Relaxed point defects in MgCd2O3 (P-3m1)

Each is one defect in a periodic cell, named by the atoms that it adds and removes. Nearby atoms may have rearranged, and its site needn't be the most stable one. Unless it was free, the lattice is the bulk crystal's, which may come from another functional.

Mg in place of one O atom (Cd18Mg10O26, charge +4), loosely relaxed in r2SCAN:
54
Lattice="-9.5908 0 0 -4.7954 -8.3059 0 -4.7954 2.7686 8.0012" pbc="T T T"
Mg -4.745 -2.746 0.006
O -8.053 -6.42 1.045
O -11.158 -6.449 1.102
O -4.695 -6.424 1.078
O -9.596 -3.73 1.061
O -6.389 -3.707 1.145
O -3.131 -3.689 1.094
O -7.945 -0.884 1.095
O -4.777 -0.881 1.097
O -11.051 -0.767 1.459
Cd -6.426 -6.917 2.315
Cd -9.298 -2.063 2.383
Cd -12.709 -7.338 2.506
Cd -3.415 -1.98 2.45
Cd -9.579 -7.367 2.579
Cd -11.164 -4.617 2.568
Cd -7.991 -4.595 2.593
Cd -4.738 -4.59 2.588
Cd -6.355 -1.821 2.582
Mg -11.125 -0.765 3.383
O -12.779 -5.572 3.989
O -9.562 -5.505 3.961
O -14.359 -2.772 4.027
O -7.974 -2.714 4.026
O -11.065 -2.541 4.022
O -12.704 0.012 4.028
O -6.47 0.014 3.99
O -15.883 -5.625 4.051
Cd -15.959 -3.701 5.422
Cd -12.762 -3.698 5.414
Cd -9.559 -3.7 5.426
Cd -14.382 -0.912 5.407
Cd -12.784 1.862 5.435
Cd -6.346 1.865 5.422
Cd -7.925 -0.933 5.471
Cd -9.526 1.887 5.495
Cd -11.232 -0.961 5.817
O -17.554 -4.622 6.849
O -15.963 -1.864 6.844
O -14.373 -4.614 6.851
O -11.174 -4.608 6.902
O -12.822 -1.879 6.908
O -9.526 -1.825 6.888
O -14.394 0.923 6.911
O -11.135 0.926 6.892
O -7.957 0.926 6.896
Mg -15.946 -0.101 7.934
Mg -19.128 -5.51 7.981
Mg -15.952 -5.495 7.98
Mg -12.825 -5.469 7.966
Mg -17.514 -2.779 7.976
Mg -14.4 -2.78 7.974
Mg -11.191 -2.768 7.954
Mg -12.802 0.002 7.975

Mg in place of one O atom (Cd18Mg10O26, charge +3, atomic moments summing to 0.6 μB), loosely relaxed in r2SCAN:
54
Lattice="-9.5908 0 0 -4.7954 -8.3059 0 -4.7954 2.7686 8.0012" pbc="T T T"
Mg -4.745 -2.743 0.008
O -8.051 -6.423 1.042
O -11.172 -6.452 1.114
O -4.713 -6.423 1.083
O -9.596 -3.738 1.052
O -6.39 -3.698 1.142
O -3.144 -3.688 1.099
O -7.938 -0.886 1.091
O -4.776 -0.883 1.099
O -11.07 -0.803 1.455
Cd -6.431 -6.941 2.342
Cd -9.278 -2.072 2.38
Cd -12.752 -7.365 2.546
Cd -3.38 -1.953 2.464
Cd -9.582 -7.369 2.58
Cd -11.172 -4.616 2.574
Cd -7.988 -4.6 2.595
Cd -4.74 -4.585 2.589
Cd -6.346 -1.82 2.585
Mg -11.014 -0.761 3.419
O -15.925 -5.554 4.033
O -12.774 -5.558 3.992
O -9.565 -5.511 3.969
O -14.351 -2.761 4.022
O -7.957 -2.733 4.026
O -11.089 -2.585 4
O -12.664 0.005 4.006
O -6.42 0.015 3.992
Cd -15.958 -3.69 5.427
Cd -12.763 -3.7 5.407
Cd -9.559 -3.692 5.425
Cd -14.377 -0.908 5.402
Cd -7.974 -0.904 5.427
Cd -9.554 1.835 5.436
Cd -12.776 1.864 5.428
Cd -6.357 1.862 5.424
Cd -11.211 -0.945 5.813
O -14.376 -4.628 6.837
O -15.978 -1.851 6.836
O -17.565 -4.62 6.853
O -11.174 -4.612 6.905
O -12.817 -1.874 6.904
O -9.532 -1.835 6.907
O -14.388 0.925 6.91
O -11.154 0.944 6.912
O -7.95 0.935 6.906
Mg -15.959 -0.087 7.938
Mg -19.13 -5.509 7.991
Mg -15.958 -5.497 7.984
Mg -12.828 -5.483 7.957
Mg -17.53 -2.776 7.982
Mg -14.405 -2.782 7.971
Mg -11.181 -2.768 7.961
Mg -12.793 0.008 7.974

Cd in place of one O atom (Cd19Mg9O26, charge +4), loosely relaxed in r2SCAN:
54
Lattice="-9.5908 0 0 -4.7954 -8.3059 0 -4.7954 2.7686 8.0012" pbc="T T T"
Mg -12.759 -5.571 0.015
Mg -9.592 -5.598 0.005
Mg -6.423 -5.57 0.016
Mg -4.795 -2.773 0.049
Mg -6.379 0.001 0.003
Mg -3.214 0.001 0.004
O -11.171 -6.474 1.105
O -8.012 -6.472 1.107
O -4.796 -6.483 1.143
O -9.593 -3.818 1.055
O -8.018 -0.908 1.104
O -1.574 -0.908 1.105
O -6.422 -3.704 1.152
O -3.173 -3.705 1.152
O -4.797 -0.92 1.16
Cd -9.589 -2.099 2.245
Cd -12.662 -7.304 2.434
Cd -6.518 -7.305 2.436
Cd -9.592 -7.397 2.605
Cd -11.201 -4.623 2.592
Cd -7.981 -4.622 2.593
Cd -4.795 -4.593 2.591
Cd -6.391 -1.843 2.589
Cd -3.202 -1.844 2.588
O -15.934 -5.602 4.006
O -12.835 -5.602 4.006
O -9.59 -5.504 3.962
O -11.075 -2.545 3.99
O -8.107 -2.549 3.991
Cd -9.598 -0.322 4.015
O -12.667 0.018 4.01
O -6.513 0.023 4.01
O -14.386 -2.757 4.055
Cd -15.991 -3.713 5.417
Cd -12.783 -3.713 5.418
Cd -9.592 -3.669 5.409
Cd -14.386 -0.925 5.407
Cd -12.804 1.861 5.423
Cd -6.375 1.863 5.424
Cd -14.385 -6.349 5.562
Cd -11.416 -1.005 5.678
Cd -7.772 -1 5.672
O -17.582 -4.62 6.852
O -14.387 -4.63 6.9
O -11.191 -4.618 6.853
O -15.939 -1.931 6.939
O -12.836 -1.933 6.942
O -9.591 -1.822 6.881
O -14.385 0.853 6.86
O -11.171 0.894 6.892
O -8.009 0.895 6.894
Mg -9.592 -5.532 7.955
Mg -15.98 -0.051 7.997
Mg -12.794 -0.051 7.997

One O vacancy (Cd48Mg24O71, charge +2), relaxed in r2SCAN:
143
Lattice="4.7954 8.3059 -8.0012 4.7954 8.3059 8.0012 9.5908 -5.5372 -8.0012" pbc="T T T"
Cd 12.755 3.711 -13.483
O 11.308 2.768 -11.995
O 12.847 5.435 -11.995
O 9.612 5.525 -12.006
Cd 11.19 -0.928 -10.578
Cd 9.587 1.849 -10.574
Cd 11.18 4.619 -10.577
Cd 12.783 7.383 -10.573
Cd 15.988 7.383 -10.578
Cd 12.752 1.824 -10.511
Cd 14.387 4.655 -10.511
O 12.81 3.677 -9.152
O 9.591 -1.863 -9.109
O 11.179 0.912 -9.113
O 9.596 3.683 -9.128
O 7.988 6.46 -9.117
O 11.197 6.457 -9.128
O 14.389 6.473 -9.113
O 15.998 9.234 -9.109
Mg 9.58 -0.008 -7.996
Mg 12.776 -0.013 -7.981
Mg 7.987 2.757 -8.001
Mg 11.167 2.762 -7.978
Mg 6.4 5.513 -8.024
Mg 9.591 5.536 -8.001
Mg 12.782 5.56 -7.978
Mg 15.989 5.554 -7.981
Mg 8.015 8.311 -8.024
Mg 11.196 8.316 -8
Mg 14.387 8.318 -7.995
O 7.994 -0.937 -6.863
O 11.186 -0.937 -6.863
O 6.389 1.838 -6.879
O 9.583 1.839 -6.865
O 12.786 1.846 -6.886
O 7.985 4.615 -6.873
O 11.194 4.613 -6.884
O 14.386 4.617 -6.886
O 9.587 7.39 -6.873
O 12.79 7.394 -6.864
O 15.996 7.394 -6.862
O 11.194 10.161 -6.878
O 14.4 10.159 -6.863
O 9.592 -3.721 -6.843
O 6.373 7.396 -6.849
O 17.611 10.166 -6.841
Cd 4.796 6.418 -5.49
Cd 6.43 9.249 -5.49
Cd 6.396 -1.843 -5.419
Cd 9.589 -1.835 -5.413
Cd 7.989 0.927 -5.416
Cd 11.187 0.925 -5.414
Cd 6.4 3.69 -5.428
Cd 9.592 3.693 -5.417
Cd 12.787 3.692 -5.416
Cd 8.002 6.454 -5.424
Cd 11.189 6.459 -5.417
Cd 14.383 6.461 -5.414
Cd 9.595 9.224 -5.427
Cd 12.783 9.229 -5.415
Cd 15.975 9.225 -5.412
Cd 14.385 11.994 -5.419
O 6.41 -0.022 -3.998
O 9.588 -0.015 -3.981
O 4.799 2.782 -4.019
O 7.976 2.789 -4.002
O 11.184 2.767 -3.997
O 9.571 5.548 -3.995
O 12.786 5.541 -3.997
O 3.256 5.636 -3.999
O 6.335 5.638 -4.006
O 7.874 8.305 -4.007
O 11.163 8.308 -4.002
O 14.398 8.315 -3.981
O 6.336 10.974 -4.001
O 9.579 11.063 -4.019
O 12.814 11.07 -3.998
Cd 4.795 -0.926 -2.583
Cd 3.2 1.842 -2.586
Cd 6.398 1.84 -2.584
Cd 9.588 1.85 -2.577
Cd 12.786 1.844 -2.581
Cd 4.798 4.602 -2.587
Cd 7.991 4.61 -2.581
Cd 11.188 4.615 -2.578
Cd 14.386 4.615 -2.581
Cd 9.592 7.385 -2.582
Cd 12.782 7.382 -2.577
Cd 11.195 10.149 -2.585
Cd 8.003 10.154 -2.588
Cd 9.595 12.918 -2.586
Cd 12.789 12.92 -2.583
Cd 6.427 7.362 -2.518
O 4.794 6.488 -1.157
O 6.367 9.213 -1.158
O 1.601 0.921 -1.114
O 4.804 0.927 -1.135
O 7.998 0.929 -1.122
O 3.2 3.704 -1.137
O 6.393 3.704 -1.137
O 9.589 3.693 -1.128
O 12.793 3.687 -1.11
O 7.998 6.455 -1.124
O 11.186 6.459 -1.128
O 9.578 9.22 -1.138
O 12.783 9.218 -1.122
O 7.981 11.985 -1.138
O 11.187 11.985 -1.135
O 9.592 14.762 -1.114
Mg 1.611 2.78 -0.019
Mg 4.807 2.775 -0.005
Mg 7.996 2.774 0.001
Mg 11.172 2.777 -0.018
Mg 6.411 5.526 0.019
Mg 9.591 5.536 0
Mg 12.771 5.547 -0.018
Mg 4.794 8.306 0.022
Mg 8.01 8.296 0.019
Mg 11.186 8.299 0.001
Mg 9.591 11.061 -0.005
Mg 7.989 13.825 -0.019
O 3.208 1.855 1.113
O 4.795 4.63 1.109
O 7.997 4.614 1.129
O 11.184 4.618 1.125
O 6.39 7.386 1.111
O 9.594 7.38 1.13
O 7.98 10.145 1.108
O 9.589 12.906 1.113
Cd 3.197 3.695 2.578
Cd 6.4 3.691 2.579
Cd 4.796 6.458 2.582
Cd 7.995 6.458 2.579
Cd 6.396 9.229 2.582
Cd 9.594 9.223 2.578
Cd 7.99 11.996 2.578
O 3.184 5.514 4.001
O 6.396 5.532 3.999
O 4.796 8.305 4.001
O 7.998 8.306 3.999
O 6.408 11.096 4.001
Cd 6.395 7.381 5.417
Mg 4.797 8.304 7.981

One Cd vacancy (Cd47Mg24O72, charge -2), relaxed in r2SCAN:
143
Lattice="4.7954 8.3059 -8.0012 4.7954 8.3059 8.0012 9.5908 -5.5372 -8.0012" pbc="T T T"
Mg 14.384 2.769 -15.998
Cd 12.819 3.714 -13.387
O 12.698 5.589 -12.112
O 12.777 0.002 -11.98
O 11.18 2.767 -12.01
O 9.578 5.524 -11.985
Cd 11.196 -0.905 -10.585
Cd 9.607 1.86 -10.579
Cd 12.852 1.96 -10.588
Cd 11.317 4.615 -10.587
Cd 12.851 7.272 -10.586
Cd 15.918 7.271 -10.588
O 9.587 -1.846 -9.141
O 11.187 0.919 -9.132
O 12.711 3.647 -9.051
O 9.58 3.697 -9.126
O 7.995 6.462 -9.133
O 11.19 6.458 -9.117
O 14.386 6.549 -9.051
O 15.986 9.232 -9.133
Mg 14.387 2.827 -8.071
Mg 12.837 5.509 -8.071
Mg 15.934 5.508 -8.072
Mg 11.189 -2.766 -7.997
Mg 9.591 -0.003 -8.001
Mg 12.78 0.017 -8.013
Mg 7.992 2.772 -8.006
Mg 11.187 2.769 -8.005
Mg 6.398 5.541 -8.011
Mg 9.602 5.532 -8.009
Mg 7.99 8.307 -8.001
Mg 11.199 8.299 -8.009
Mg 14.385 8.308 -8.004
Mg 17.565 8.305 -8.013
O 9.589 -3.689 -6.911
O 7.996 -0.909 -6.901
O 11.177 -0.915 -6.9
O 6.399 1.849 -6.875
O 12.783 1.828 -6.853
O 9.586 1.85 -6.879
O 7.987 4.617 -6.878
O 11.171 4.622 -6.856
O 14.387 4.615 -6.879
O 6.407 7.388 -6.9
O 9.588 7.386 -6.883
O 12.772 7.398 -6.855
O 15.999 7.398 -6.854
O 11.185 10.157 -6.879
O 14.381 10.157 -6.879
O 17.571 10.161 -6.9
Cd 9.588 -1.884 -5.385
Cd 6.366 -1.829 -5.444
Cd 7.991 0.906 -5.418
Cd 11.187 0.903 -5.414
Cd 6.397 3.694 -5.414
Cd 9.586 3.693 -5.417
Cd 12.782 3.688 -5.433
Cd 4.794 6.43 -5.448
Cd 7.978 6.47 -5.422
Cd 11.186 6.463 -5.427
Cd 14.386 6.469 -5.433
Cd 6.362 9.249 -5.387
Cd 9.576 9.238 -5.421
Cd 12.784 9.234 -5.416
Cd 16.001 9.241 -5.415
Cd 14.401 12.008 -5.418
O 4.795 8.207 -4.112
O 6.481 11.126 -4.112
O 6.399 0.017 -3.985
O 9.588 0.009 -4.009
O 12.782 0.01 -3.979
O 4.8 2.781 -3.994
O 7.998 2.771 -4.006
O 11.183 2.771 -4.004
O 14.387 2.774 -4.003
O 6.41 5.539 -3.986
O 9.59 5.547 -4.003
O 12.79 5.536 -4.008
O 15.98 5.534 -4.003
O 7.999 8.303 -4.01
O 11.182 8.302 -4.003
O 14.382 8.311 -4.004
O 9.598 11.061 -3.987
O 12.789 11.069 -4.006
Cd 4.821 -0.938 -2.585
Cd 3.203 1.848 -2.587
Cd 6.409 1.835 -2.581
Cd 9.586 1.825 -2.578
Cd 12.775 1.831 -2.584
Cd 4.8 4.642 -2.584
Cd 7.983 4.631 -2.583
Cd 11.182 4.615 -2.592
Cd 14.385 4.615 -2.589
Cd 9.567 7.398 -2.578
Cd 12.785 7.389 -2.592
Cd 6.331 7.496 -2.588
Cd 7.863 10.151 -2.587
Cd 11.171 10.152 -2.584
Cd 9.568 12.902 -2.584
Cd 12.803 12.913 -2.581
O 1.599 0.923 -1.139
O 4.795 0.918 -1.132
O 7.982 0.928 -1.125
O 3.202 3.689 -1.128
O 6.389 3.69 -1.125
O 9.584 3.69 -1.136
O 12.785 3.694 -1.14
O 4.797 6.462 -1.114
O 7.995 6.45 -1.128
O 11.187 6.461 -1.135
O 6.472 9.184 -1.052
O 9.6 9.232 -1.128
O 12.785 9.234 -1.135
O 7.991 11.995 -1.113
O 11.187 12.002 -1.125
O 9.595 14.763 -1.128
Mg 4.795 2.764 -0.01
Mg 7.99 2.769 -0.005
Mg 11.193 2.77 0
Mg 9.587 5.533 -0.01
Mg 12.786 5.539 0.006
Mg 6.398 5.554 -0.008
Mg 7.992 8.306 -0.004
Mg 11.191 8.312 -0.009
Mg 9.578 11.064 -0.008
O 3.201 1.835 1.1
O 4.803 4.612 1.114
O 7.994 4.61 1.127
O 11.18 4.605 1.099
O 9.588 7.386 1.12
O 9.597 12.918 1.114
O 6.402 7.363 1.155
O 8.015 10.158 1.155
Cd 3.224 3.711 2.553
Cd 6.395 3.689 2.587
Cd 4.79 6.463 2.583
Cd 7.994 6.451 2.595
Cd 6.399 9.227 2.57
Cd 9.599 9.234 2.594
Cd 7.987 12.002 2.583
O 6.385 5.528 4.007
O 7.997 8.303 4.005
Cd 6.394 7.378 5.415
